Relaxed surfaces of ScGaIrZn (F-43m)

Miller indices refer to the conventional cell with roughly a = 6.2 Å. A slab's termination, or an adsorbate's site, needn't be the most stable one. Unless it was free, the lattice is the bulk crystal's, which may come from another functional.

A (110) slab (7 Ga, 7 Ir, 7 Sc and 7 Zn atoms), relaxed in r2SCAN with the first 12 atoms held:
28
Lattice="4.4417 0 0 0 6.2816 0 0 0 28.2252" pbc="T T F"
Sc 0 0 11.892
Ir 2.221 1.57 11.892
Ga 0 3.141 11.892
Zn 2.221 4.711 11.892
Ga 2.221 0 14.113
Zn 0 1.57 14.113
Sc 2.221 3.141 14.113
Ir 0 4.711 14.113
Sc 0 0 16.333
Ir 2.221 1.57 16.333
Ga 0 3.141 16.333
Zn 2.221 4.711 16.333
Zn 2.221 4.072 6.791
Ga 0 2.833 7.331
Sc 0 6.008 7.372
Ir 2.221 1.512 7.661
Zn 0 1.437 9.594
Sc 2.221 3.16 9.617
Ga 2.221 6.178 9.591
Ir 0 4.779 9.762
Ir 0 4.779 18.463
Zn 0 1.437 18.631
Sc 2.221 3.16 18.609
Ga 2.221 6.178 18.635
Ir 2.221 1.512 20.565
Ga 0 2.833 20.894
Sc 0 6.008 20.853
Zn 2.221 4.072 21.435

A (311) slab (14 Ga, 14 Ir, 14 Sc and 14 Zn atoms), relaxed in r2SCAN with the first 22 atoms held:
56
Lattice="7.6933 0 0 2.5644 8.5053 0 0 0 28.1577" pbc="T T F"
Ir 6.411 2.706 11.711
Ir 7.693 6.959 11.711
Ga 3.847 3.479 12.185
Ga 5.129 7.732 12.185
Zn 0 0 12.658
Zn 1.282 4.253 12.658
Sc 5.129 0.773 13.132
Sc 6.411 5.026 13.132
Ir 2.564 1.546 13.605
Ir 3.847 5.799 13.605
Ga 7.693 2.32 14.079
Ga 8.976 6.572 14.079
Zn 5.129 3.093 14.552
Zn 6.411 7.345 14.552
Sc 2.564 3.866 15.026
Sc 3.847 8.119 15.026
Ir 6.411 0.387 15.499
Ir 7.693 4.639 15.499
Ga 3.847 1.16 15.973
Ga 5.129 5.412 15.973
Zn 1.282 1.933 16.446
Zn 2.564 6.186 16.446
Sc 2.744 8.374 7.906
Zn 8.441 2.946 8.072
Ir 6.735 4.879 8.075
Zn 9.312 5.427 8.058
Ir 5.383 0.786 8.154
Ga 2.843 1.405 8.361
Ga 4.249 5.705 8.367
Sc 6.899 7.203 9.05
Sc 5.401 3.043 9.231
Ir 2.723 3.767 9.797
Ir 4.311 7.958 9.805
Ga 6.44 0.402 10.385
Ga 7.772 4.596 10.354
Zn 3.887 1.088 10.724
Zn 5.254 5.484 10.739
Sc 2.562 6.183 11.035
Sc 1.266 1.916 11.051
Sc 7.732 7.136 17.029
Sc 6.304 2.55 17.063
Ir 5.076 7.617 17.331
Ir 3.726 3.545 17.377
Ga 8.868 4.316 17.809
Ga 2.627 8.486 17.751
Zn 6.294 5.078 18.129
Sc 2.764 1.293 18.825
Sc 3.881 5.932 19.091
Ir 7.936 2.232 19.281
Ir 8.966 6.536 19.397
Zn 5.726 0.693 19.547
Ga 5.022 3.212 19.673
Ga 6.496 7.256 19.703
Zn 2.385 3.786 19.98
Zn 2.881 8.398 20.376
Sc 7.513 4.567 20.516

A (331) slab (8 Ga, 8 Ir, 8 Sc and 8 Zn atoms), relaxed in r2SCAN with the first 12 atoms held:
32
Lattice="4.4417 0 0 2.2209 9.6805 0 0 0 26.0684" pbc="T T F"
Zn 2.221 5.605 11.053
Ga 4.442 4.076 11.413
Ir 2.221 2.548 11.773
Sc 4.442 1.019 12.134
Zn 4.442 9.171 12.494
Ga 2.221 7.643 12.854
Ir 4.442 6.114 13.214
Sc 2.221 4.586 13.575
Zn 4.442 3.057 13.935
Ga 2.221 1.529 14.295
Ir 0 0 14.655
Sc 4.442 8.152 15.016
Zn 4.442 2.677 7.597
Zn 4.442 7.327 7.632
Ir 2.221 1.277 7.699
Sc 2.221 9.418 8.08
Ga 2.221 6.308 8.452
Ir 4.442 5.029 9.026
Sc 2.221 3.355 9.253
Ga 2.221 0.483 10.026
Ir 2.221 8.632 10.545
Sc 4.442 7.147 10.575
Zn 2.221 6.496 15.45
Ir 2.221 3.568 15.903
Ga 4.442 4.905 15.951
Sc 4.442 1.744 16.53
Ga 2.221 8.413 17.239
Ir 4.442 7.029 17.334
Zn 4.442 9.65 17.837
Sc 2.221 5.487 18.018
Ga 2.221 2.547 18.302
Zn 4.442 3.776 18.65

A (210) slab (16 Ga, 16 Ir, 16 Sc and 16 Zn atoms), relaxed in r2SCAN with the first 20 atoms held:
64
Lattice="7.6933 0 0 -2.5644 11.4685 0 0 0 26.1368" pbc="T T F"
Ir 0 1.72 11.664
Zn 1.282 4.587 11.664
Ir 2.564 7.455 11.664
Zn 3.847 10.322 11.664
Sc 5.129 1.147 12.366
Ga 6.411 4.014 12.366
Sc 0 6.881 12.366
Ga 1.282 9.748 12.366
Zn 2.564 0.573 13.068
Ir 3.847 3.441 13.068
Zn 5.129 6.308 13.068
Ir -1.282 9.175 13.068
Ga 0 0 13.771
Sc 1.282 2.867 13.771
Ga 2.564 5.734 13.771
Sc 3.847 8.601 13.771
Zn 6.411 2.294 14.473
Ir 0 5.161 14.473
Zn 1.282 8.028 14.473
Ir 2.564 10.895 14.473
Zn 1.37 2.595 7.109
Zn 0.483 0.211 7.498
Ir 6.54 2.125 7.729
Zn 3.33 6.045 7.96
Ga 5.269 4.272 8.08
Ga 0.07 10.264 8.193
Sc 4.022 1.418 8.261
Sc 5.997 7.157 8.273
Ir 2.791 3.699 8.898
Ir 5.469 9.616 8.968
Sc 2.967 8.755 9.235
Sc 0.169 3.297 9.484
Ga 1.285 6.146 9.513
Ga 6.487 0.437 9.591
Zn 0.216 8.475 10.115
Ir 1.552 10.925 10.097
Zn 5.248 2.987 10.315
Ir -1.148 5.671 10.263
Sc 3.878 5.292 10.839
Sc -1.154 10.937 10.883
Ga 2.602 2.287 10.99
Ga 5.215 8.011 11.01
Ga -1.349 7.456 15.113
Ga 3.79 1.801 15.209
Sc 5.107 4.648 15.28
Sc 0.058 10.496 15.303
Ir 1.081 1.21 15.841
Zn 2.349 4.143 15.925
Zn 5.072 9.919 15.89
Ir 3.39 6.758 15.992
Ga -0.118 3.392 16.622
Ga 2.435 9.08 16.572
Sc 6.17 0.627 16.683
Sc 0.783 6.334 16.88
Ir -0.312 8.72 17.077
Ir 4.777 2.878 17.37
Sc 4.968 7.822 17.835
Sc 2.4 1.988 17.889
Ga 3.656 5.104 17.9
Ga -1.567 10.822 18.1
Zn 6.209 4.926 18.172
Ir 3.68 10.265 18.372
Zn 1.07 10.313 18.519
Zn 4.986 0.981 19.106

A (100) slab (10 Ga, 10 Ir, 10 Sc and 10 Zn atoms), relaxed in r2SCAN with the first 20 atoms held:
40
Lattice="6.2816 0 0 0 6.2816 0 0 0 30.6039" pbc="T T F"
Zn 1.57 1.57 12.161
Ir 4.711 1.57 12.161
Ir 1.57 4.711 12.161
Zn 4.711 4.711 12.161
Sc 0 0 13.732
Ga 3.141 0 13.732
Ga 0 3.141 13.732
Sc 3.141 3.141 13.732
Ir 1.57 1.57 15.302
Zn 4.711 1.57 15.302
Zn 1.57 4.711 15.302
Ir 4.711 4.711 15.302
Ga 0 0 16.872
Sc 3.141 0 16.872
Sc 0 3.141 16.872
Ga 3.141 3.141 16.872
Zn 1.57 1.57 18.443
Ir 4.711 1.57 18.443
Ir 1.57 4.711 18.443
Zn 4.711 4.711 18.443
Ga 3.141 0 7.649
Sc 0 0 7.812
Zn 4.187 2.304 8.201
Zn 2.094 3.978 8.201
Ir 1.664 1.584 9.009
Ir 4.617 4.698 9.009
Sc 0 3.141 10.404
Sc 3.141 0 10.521
Ga 0 0 10.621
Ga 3.141 3.141 10.704
Ga 3.141 0 19.9
Ga 0 3.141 19.983
Sc 3.141 3.141 20.083
Sc 0 0 20.2
Ir 1.664 1.557 21.595
Ir 4.617 4.725 21.595
Zn 4.187 0.837 22.403
Zn 2.094 5.445 22.403
Sc 0 3.141 22.791
Ga 3.141 3.141 22.955

A (111) slab (8 Ga, 8 Ir, 8 Sc and 8 Zn atoms), relaxed in r2SCAN with the first 14 atoms held:
32
Lattice="4.4417 0 0 0 7.6933 0 0 0 29.4066" pbc="T T F"
Ga 2.221 1.282 11.983
Ga 0 5.129 11.983
Ir 0 0 12.89
Ir 2.221 3.847 12.89
Sc 0 2.564 13.797
Sc 2.221 6.411 13.797
Zn 2.221 1.282 14.703
Zn 0 5.129 14.703
Ga 0 0 15.61
Ga 2.221 3.847 15.61
Ir 0 2.564 16.517
Ir 2.221 6.411 16.517
Sc 2.221 1.282 17.423
Sc 0 5.129 17.423
Zn 0 7.091 7.687
Ga 0 2.003 8.326
Ga 2.221 5.864 8.35
Ir 2.221 0.696 8.715
Ir 0 4.889 9.346
Sc 2.221 3.255 9.55
Sc 0 7.625 10.272
Zn 2.221 5.716 10.925
Zn 0 2.741 11.147
Zn 2.221 3.746 18.217
Zn 0 0.141 18.731
Ga 2.221 6.274 19.005
Ga 0 2.849 19.392
Ir 2.221 1.621 20.135
Ir 0 5.771 20.396
Sc 2.221 4.148 21
Sc 0 0.768 21.411
Zn 2.221 6.881 21.406

A (221) slab (20 Ga, 20 Ir, 20 Sc and 20 Zn atoms), relaxed in r2SCAN with the first 28 atoms held:
80
Lattice="8.8835 0 0 0 13.3252 0 0 0 25.3693" pbc="T T F"
Ga 2.221 0.74 11.114
Ga 6.663 0.74 11.114
Sc 0 7.403 11.114
Sc 4.442 7.403 11.114
Zn 2.221 5.922 11.638
Zn 6.663 5.922 11.638
Ir 0 12.585 11.638
Ir 4.442 12.585 11.638
Ga 0 4.442 12.161
Ga 4.442 4.442 12.161
Sc 2.221 11.104 12.161
Sc 6.663 11.104 12.161
Ir 2.221 2.961 12.685
Ir 6.663 2.961 12.685
Zn 0 9.624 12.685
Zn 4.442 9.624 12.685
Sc 0 1.481 13.208
Sc 4.442 1.481 13.208
Ga 2.221 8.143 13.208
Ga 6.663 8.143 13.208
Zn 2.221 0 13.732
Zn 6.663 0 13.732
Ir 0 6.663 13.732
Ir 4.442 6.663 13.732
Sc 2.221 5.182 14.255
Sc 6.663 5.182 14.255
Ga 0 11.845 14.255
Ga 4.442 11.845 14.255
Sc 4.502 0.308 7.296
Zn 7.062 4.187 7.715
Ir 4.488 10.643 7.904
Ga 0.169 2.622 8.104
Ga 4.425 3.093 8.072
Zn 0.028 7.302 8.072
Zn 4.463 7.918 8.151
Sc 2.061 9.547 8.32
Sc 6.88 9.562 8.305
Ir 2.391 1.432 8.548
Ir 6.585 1.559 8.505
Ga 6.667 6.609 9.036
Sc 0.037 13.178 9.049
Ga 2.229 6.549 9.059
Zn 6.024 12.32 9.248
Zn 2.969 12.3 9.262
Ir 4.476 5.327 9.386
Ir 8.804 5.019 9.56
Sc 2.341 3.682 9.943
Zn 4.47 1.231 10.01
Sc 6.409 3.6 10.16
Ga 0.014 10.413 10.151
Ga 4.449 10.25 10.27
Zn 8.849 2.293 10.648
Ir 2.222 8.831 10.758
Ir 6.676 8.847 10.753
Ir 6.712 10.364 14.678
Ir 2.213 10.489 14.752
Zn 8.85 3.589 14.908
Zn 4.434 3.949 14.981
Ga 6.449 2.228 15.115
Ga 2.322 2.141 15.35
Sc 4.447 8.697 15.307
Sc 0.06 8.746 15.392
Ir 0.026 0.89 15.822
Ir 4.64 0.436 15.984
Ga 0.057 5.777 16.343
Sc 7.029 12.309 16.47
Sc 2.01 12.591 16.47
Ir 6.73 4.214 16.739
Ir 2.407 4.398 16.705
Zn 4.468 11.173 16.88
Zn 6.811 6.871 17.136
Zn 2.254 6.923 17.193
Ga 2.414 9.519 17.223
Ga 6.596 9.478 17.19
Ga 4.598 5.622 17.339
Zn 6.919 1.565 17.428
Sc 4.392 2.649 17.398
Sc 0.353 3.047 17.531
Ir 4.529 8.155 17.659
Zn 0.085 10.429 17.783
